Relaxed structures: C2/m In2Ge2O7(010) on Cmcm Gd3NbO7(111)

2 cells of In2Ge2O7(010) on 1 of Gd3NbO7(111), with [100] along [1-10]; the film is strained by +0.2% and −3.8% in the plane and +2.7% along its normal. The learned potential PET-MAD placed the film on the substrate, for up to three pairs of terminations. DFT then relaxed up to 6 Å on each side of the interface, with the rest of the substrate held and the rest of the film rigid, and the same atoms of each slab alone.

The interface (24 Gd, 20 Ge, 20 In, 8 Nb and 126 O atoms), relaxed in r2SCAN+rVV10:
198
Lattice="6.4488 0 0 -2.1691 9.66 0 0 0 53.76" pbc="T T F"
O 3.62 1.809 6.543
O 2.739 8.841 7.084
Gd -1.528 9.311 7.152
Gd 2.998 4.01 7.297
O 2 5.966 7.382
O 1.047 3.537 7.68
Nb 4.151 0.695 7.948
O -1.282 7.467 8.072
O 6.005 1.175 8.302
Gd 0.041 5.505 8.337
O 2.207 0.277 8.476
Gd 3.03 7.157 8.918
O 3.579 2.471 9.042
O 4.109 5.046 8.971
Gd 1.203 2.243 9.417
O 2.159 9.208 9.753
O 0.99 6.582 9.952
O -0.259 3.836 10.051
Nb 4.239 3.626 10.454
Gd 0.078 8.597 10.518
O 2.36 3.67 11.009
O 0.994 0.812 11.115
O 4.049 7.599 11.066
Gd 5.401 0.114 11.69
Gd 0.78 5.188 11.698
O 4.511 2.248 11.791
O 4.821 4.911 11.935
O 1.113 9.474 12.264
O -0.291 7.087 12.61
Gd 2.111 1.794 12.803
Nb 4.25 6.624 12.803
O 2.344 6.161 12.997
O 0.939 3.773 13.342
O 3.68 8.337 13.671
O -0.255 1.293 13.803
Gd 5.255 3.392 13.814
Gd 1.259 8.083 13.985
O 4.476 5.587 14.465
O 3.227 2.76 14.596
O -0.291 9.637 14.671
Gd 2.111 4.715 15.165
Nb 4.25 9.545 15.165
O 0.994 6.67 15.733
O 2.344 9.453 15.658
O -0.255 3.843 15.864
Gd 2.962 1.347 16.344
Gd -1.034 6.038 16.515
O 4.476 8.137 16.527
O 0.541 1.093 16.658
O 3.282 5.657 16.987
O 1.878 3.269 17.332
Nb -0.029 2.806 17.526
Gd 2.111 7.636 17.526
O 4.513 2.343 17.719
O 0.939 9.616 18.065
O -0.599 4.519 18.394
O -0.255 7.135 18.525
Gd -1.194 9.234 18.537
Gd 3.428 4.265 18.708
O 0.196 1.769 19.188
O 3.227 8.602 19.318
O 1.878 5.819 19.394
Gd 4.267 0.876 19.885
Nb -0.009 5.749 19.892
O 4.514 5.635 20.426
O 1.965 0.208 20.54
O 3.235 2.91 20.573
Gd 2.887 7.144 21.041
O 0.178 4.238 21.084
O 0.515 7.052 21.228
Gd 1.14 2.236 21.308
O 1.975 9.117 21.801
O 5.477 1.853 22.052
Gd 4.597 3.959 22.117
Nb 0.035 8.733 22.133
O -1.817 8.253 22.178
O 3.103 5.678 22.856
O 2.313 0.871 23.181
O 1.349 3.362 23.563
Gd 4.724 0.542 23.671
O 0.327 7.714 23.733
Gd 4.671 6.923 24.015
O -0.747 4.961 24.111
Gd 1.467 5.851 24.329
O 3.748 2.542 24.614
O 2.854 7.972 24.58
Nb 1.79 2.056 24.696
O 0.328 0.781 24.862
In 4.887 3.934 25.739
O 3.206 5.283 25.851
O 4.067 0.258 26.118
O 0.408 3.171 26.074
O -0.999 7.66 26.111
In 3.762 8.922 26.192
O 1.113 6.189 26.938
O 2.195 1.908 27.032
Ge 3.736 1.186 27.516
Ge 2.818 5.929 27.456
Ge -0.415 6.851 27.516
Ge 0.461 2.212 27.565
O 4.758 2.654 27.597
O 5.102 5.352 27.648
O 0.033 0.528 27.808
O 3.25 7.583 27.824
O 2.856 4.937 28.907
O -0.584 7.79 28.997
O 3.93 0.36 29.054
O 0.398 3.028 29.11
In 4.878 4.046 29.297
In 3.81 8.872 29.369
In 1.657 4.077 30.4
In 0.577 8.887 30.377
O 3.58 3.089 30.64
O -0.269 5.068 30.63
O 2.483 7.908 30.645
O 0.83 0.181 30.667
O 2.989 0.557 32.111
Ge 0.623 1.163 32.11
O 5.426 1.673 32.109
Ge 3.763 2.138 32.11
O 1.433 2.727 32.109
O 1.904 5.387 32.111
Ge -0.461 5.992 32.11
O 4.341 6.503 32.109
Ge 2.678 6.968 32.11
O 0.349 7.557 32.109
O 0.826 0.246 33.597
O 3.571 3.05 33.604
O -0.259 5.076 33.597
O 2.486 7.88 33.604
In 1.657 4.062 33.831
In 0.572 8.892 33.831
In 4.881 4.063 34.911
In 3.797 8.893 34.911
O 4.05 0.251 35.141
O 0.346 3.051 35.14
O 2.966 5.08 35.141
O -0.739 7.881 35.14
O 6.213 0.557 36.633
Ge 3.848 1.163 36.631
O 2.201 1.673 36.631
Ge 0.538 2.138 36.632
O 4.658 2.727 36.63
O 5.129 5.387 36.633
Ge 2.763 5.992 36.631
O 1.117 6.503 36.631
Ge -0.546 6.968 36.632
O 3.573 7.557 36.63
O 4.05 0.246 38.119
O 0.346 3.05 38.126
O 2.966 5.076 38.119
O -0.738 7.88 38.126
In 4.881 4.062 38.353
In 3.797 8.892 38.353
In 1.657 4.063 39.433
In 0.572 8.893 39.433
O 0.826 0.251 39.663
O 3.57 3.051 39.662
O -0.258 5.08 39.663
O 2.486 7.881 39.662
O 2.989 0.557 41.155
Ge 0.623 1.163 41.153
O 5.426 1.673 41.153
Ge 3.763 2.138 41.154
O 1.433 2.727 41.152
O 1.904 5.387 41.155
Ge -0.461 5.992 41.153
O 4.341 6.503 41.153
Ge 2.678 6.968 41.154
O 0.349 7.557 41.152
O 0.825 0.217 42.615
O 3.568 3.074 42.626
O -0.26 5.047 42.615
O 2.483 7.904 42.626
In 1.655 4.061 42.887
In 0.571 8.891 42.887
In 4.883 4.061 43.92
In 3.798 8.891 43.92
O 3.958 0.195 44.31
O 0.434 3.09 44.297
O 2.873 5.025 44.31
O -0.651 7.92 44.297
O -0.081 0.58 45.526
O 4.54 2.682 45.521
O -1.165 5.41 45.526
O 3.455 7.512 45.521
Ge 3.777 1.113 45.806
Ge 0.589 2.189 45.808
Ge 2.692 5.943 45.806
Ge -0.495 7.019 45.808
O 2.205 1.704 46.241
O 1.12 6.534 46.241
In 4.869 4.059 47.101
In 3.784 8.889 47.101
O 4.27 0.297 47.292
O 0.109 2.998 47.304
O 3.185 5.127 47.292
O -0.975 7.828 47.304

The strained slab of C2/m In2Ge2O7(010) alone (20 Ge, 20 In and 70 O atoms), relaxed in r2SCAN+rVV10:
110
Lattice="6.4488 0 0 -2.1691 9.66 0 0 0 34.56" pbc="T T F"
O 4.299 0.32 6.607
O 0.143 3.009 6.646
O 3.221 5.153 6.607
O -0.948 7.837 6.641
In 4.913 4.092 6.821
In 3.823 8.919 6.819
O 2.173 1.518 7.692
O 1.092 6.365 7.677
Ge 3.816 1.114 8.111
Ge 0.634 2.183 8.123
Ge 2.727 5.946 8.108
Ge -0.452 7.016 8.119
O 6.272 0.634 8.411
O 4.43 2.751 8.38
O 5.201 5.462 8.414
O 3.351 7.577 8.382
O 3.955 0.234 9.637
O 0.436 3.102 9.614
O 2.867 5.062 9.631
O -0.646 7.937 9.61
In 4.864 4.069 10
In 3.78 8.899 10.001
In 1.646 4.079 11.032
In 0.562 8.909 11.032
O 0.809 0.222 11.305
O 3.557 3.087 11.301
O -0.276 5.052 11.305
O 2.472 7.915 11.301
O 2.974 0.564 12.768
Ge 0.608 1.169 12.767
O 5.411 1.679 12.766
Ge 3.748 2.145 12.768
O 1.418 2.733 12.766
O 1.889 5.394 12.768
Ge -0.476 5.999 12.767
O 4.326 6.509 12.766
Ge 2.663 6.975 12.768
O 0.334 7.564 12.766
O 0.811 0.253 14.254
O 3.556 3.057 14.261
O -0.274 5.083 14.254
O 2.471 7.886 14.261
In 1.642 4.069 14.489
In 0.557 8.899 14.489
In 4.866 4.07 15.568
In 3.781 8.9 15.568
O 4.035 0.257 15.798
O 0.331 3.058 15.797
O 2.951 5.087 15.798
O -0.754 7.888 15.797
O 6.198 0.564 17.29
Ge 3.833 1.169 17.289
O 2.186 1.679 17.288
Ge 0.523 2.145 17.29
O 4.643 2.733 17.288
O 5.114 5.394 17.29
Ge 2.748 5.999 17.289
O 1.102 6.509 17.288
Ge -0.561 6.975 17.29
O 3.558 7.564 17.288
O 4.035 0.253 18.776
O 0.331 3.057 18.783
O 2.951 5.083 18.776
O -0.753 7.886 18.783
In 4.866 4.069 19.011
In 3.782 8.899 19.011
In 1.641 4.07 20.09
In 0.557 8.9 20.09
O 0.811 0.257 20.32
O 3.555 3.058 20.319
O -0.274 5.087 20.32
O 2.47 7.888 20.319
O 2.974 0.564 21.812
Ge 0.608 1.169 21.811
O 5.411 1.679 21.81
Ge 3.748 2.145 21.811
O 1.418 2.733 21.81
O 1.889 5.394 21.812
Ge -0.476 5.999 21.811
O 4.326 6.509 21.81
Ge 2.663 6.975 21.811
O 0.334 7.564 21.81
O 0.81 0.224 23.272
O 3.553 3.081 23.284
O -0.275 5.054 23.272
O 2.468 7.911 23.284
In 1.64 4.068 23.544
In 0.556 8.898 23.544
In 4.868 4.068 24.577
In 3.783 8.898 24.577
O 3.943 0.202 24.967
O 0.419 3.097 24.954
O 2.858 5.032 24.967
O -0.666 7.927 24.954
O -0.096 0.587 26.183
O 4.525 2.689 26.178
O -1.18 5.417 26.183
O 3.44 7.519 26.178
Ge 3.762 1.12 26.463
Ge 0.574 2.196 26.465
Ge 2.677 5.95 26.463
Ge -0.51 7.026 26.465
O 2.189 1.711 26.898
O 1.105 6.541 26.898
In 4.854 4.066 27.758
In 3.769 8.896 27.758
O 4.254 0.303 27.949
O 3.17 5.133 27.949
O 0.094 3.005 27.962
O -0.991 7.835 27.962

The interface (24 Gd, 20 Ge, 20 In, 8 Nb and 126 O atoms), relaxed in r2SCAN+rVV10:
198
Lattice="6.4488 0 0 -2.1691 9.66 0 0 0 56" pbc="T T F"
O -0.547 3.801 7.367
O 2.729 4.228 7.708
O 0.701 6.841 7.786
Nb 4.372 3.713 8.303
Gd -0.27 8.419 8.646
Gd 0.955 5.072 8.759
O 0.953 0.798 8.944
O 3.994 7.755 8.886
O 4.264 2.256 9.492
Gd 5.465 0.259 9.646
O 4.947 4.942 9.63
O 1.202 9.41 9.946
Nb 4.143 6.655 10.431
Gd 2.037 1.689 10.605
O -0.462 7.234 10.573
O 0.993 3.709 10.75
O 2.272 6.145 10.667
O 3.608 8.348 11.39
O 6.117 1.331 11.535
Gd 5.353 3.485 11.527
Gd 1.245 8.065 11.703
O 4.394 5.534 12.16
O 1.875 0.033 12.322
O 3.272 2.782 12.298
Gd 2.231 4.775 12.718
Nb 4.228 9.53 12.867
O 2.344 9.453 13.322
O 0.994 6.67 13.398
O -0.255 3.843 13.528
Gd 2.962 1.347 14.008
Gd -1.034 6.038 14.18
O 4.476 8.137 14.191
O 0.541 1.093 14.322
O 3.282 5.657 14.652
O 1.878 3.269 14.997
Nb -0.029 2.806 15.19
Gd 2.111 7.636 15.19
O 4.513 2.343 15.384
O 0.939 9.616 15.729
O -0.599 4.519 16.058
O -0.255 7.135 16.19
Gd -1.194 9.234 16.201
Gd 3.428 4.265 16.372
O 0.196 1.769 16.852
O 3.227 8.602 16.983
O 1.878 5.819 17.058
Gd 4.28 0.897 17.552
Nb -0.029 5.727 17.552
O 4.513 5.635 18.045
O 3.163 2.852 18.121
O 1.914 0.025 18.251
Gd 2.962 7.189 18.731
Gd 1.135 2.22 18.902
O 0.196 4.319 18.914
O 0.541 6.935 19.045
O 5.451 1.839 19.374
O 1.878 9.111 19.72
Gd 4.28 3.818 19.913
Nb -0.029 8.648 19.913
O 4.513 8.185 20.106
O 3.108 5.798 20.452
O 1.579 0.684 20.768
O 1.93 3.306 20.824
Gd 0.999 5.391 20.989
Gd 5.606 0.469 21.073
O 0.17 7.598 21.642
O -1.075 4.807 21.681
O 4.045 1.953 21.763
Gd 4.315 6.815 22.135
Nb 2.159 1.977 22.274
O 0.244 1.821 22.708
O 3.202 8.716 22.823
O 2.178 6.007 23.068
O 2.664 3.368 23.443
Gd 5.063 3.388 23.468
O 2.355 0.51 23.723
Gd 1.144 7.998 23.759
O 0.141 4.705 24.411
O -1.03 7.594 24.409
Gd 0.032 0.079 24.451
Nb 2.032 4.897 24.697
O 5.243 1.836 24.946
O 3.945 4.989 25.02
O 2.362 8.993 25.53
Gd 3.352 1.311 25.681
O 1.958 3.197 25.798
O 1.444 6.45 25.794
Gd -0.898 6.052 25.989
O 0.022 9.421 27.204
In 1.995 8.031 27.297
O 4.016 2.346 27.58
O 3.902 6.978 27.669
In 2.037 3.445 27.764
O 0.224 4.625 27.797
O -0.076 0.941 28.092
Ge 1.492 0.379 28.707
Ge 4.848 1.465 28.82
O 1.247 6.944 28.981
O 2.003 9.5 29.016
O 3.03 4.657 29.128
O 1.982 1.999 29.266
Ge 0.376 5.457 29.32
Ge 3.749 6.248 29.258
O -1.139 5.952 29.987
O -0.594 9.058 30.172
O 4.752 2.349 30.351
O 3.246 7.181 30.648
O 0.895 4.45 30.653
In 1.462 8.345 30.706
In 2.751 3.271 30.804
In -0.518 3.38 31.814
In -1.719 8.183 31.792
O 1.357 2.322 32.042
O 2.865 9.301 32.008
O 3.985 4.294 32.107
O 0.267 7.337 32.115
Ge 4.86 0.479 33.533
O 3.197 0.945 33.531
Ge 1.551 1.455 33.532
O 5.634 2.06 33.533
O -0.344 4.721 33.531
Ge 3.776 5.309 33.533
O 2.113 5.775 33.531
Ge 0.467 6.285 33.532
O 4.55 6.89 33.533
O -1.428 9.551 33.531
O 1.349 2.372 35.02
O 3.968 4.398 35.026
O 0.264 7.202 35.02
O 2.883 9.228 35.026
In -0.567 3.385 35.254
In -1.652 8.215 35.254
In 2.658 3.384 36.334
In 1.573 8.214 36.334
O 4.573 2.367 36.564
O 0.744 4.396 36.562
O 3.488 7.197 36.564
O -0.34 9.226 36.562
Ge 1.636 0.479 38.055
O -0.027 0.945 38.053
Ge 4.776 1.455 38.054
O 2.41 2.06 38.055
O 2.881 4.721 38.053
Ge 0.551 5.309 38.055
O -1.111 5.775 38.053
Ge 3.691 6.285 38.054
O 1.325 6.89 38.055
O 1.796 9.551 38.053
O 4.573 2.372 39.541
O 0.744 4.398 39.548
O 3.489 7.202 39.541
O -0.341 9.228 39.548
In 2.657 3.385 39.776
In 1.573 8.215 39.776
In -0.567 3.384 40.855
In -1.651 8.214 40.855
O 1.348 2.367 41.085
O 3.969 4.396 41.084
O 0.264 7.197 41.085
O 2.884 9.226 41.084
Ge 4.86 0.479 42.577
O 3.197 0.945 42.575
Ge 1.551 1.455 42.576
O 5.634 2.06 42.577
O -0.344 4.721 42.575
Ge 3.776 5.309 42.577
O 2.113 5.775 42.575
Ge 0.467 6.285 42.576
O 4.55 6.89 42.577
O -1.428 9.551 42.575
O 1.349 2.401 44.037
O 3.971 4.374 44.049
O 0.265 7.231 44.037
O 2.886 9.204 44.049
In -0.565 3.386 44.309
In -1.65 8.216 44.309
In 2.656 3.386 45.342
In 1.571 8.216 45.342
O 4.665 2.422 45.732
O 0.656 4.357 45.719
O 3.581 7.252 45.732
O -0.429 9.187 45.719
O 2.255 2.037 46.948
O 2.999 4.765 46.943
O 1.17 6.867 46.948
O 1.914 9.595 46.943
Ge 1.585 0.428 47.23
Ge 4.846 1.504 47.228
Ge 0.5 5.258 47.23
Ge 3.762 6.334 47.228
O -0.03 0.914 47.663
O -1.115 5.744 47.663
In 2.67 3.388 48.523
In 1.585 8.218 48.523
O 4.354 2.321 48.714
O 0.981 4.449 48.727
O 3.269 7.151 48.714
O -0.104 9.279 48.727
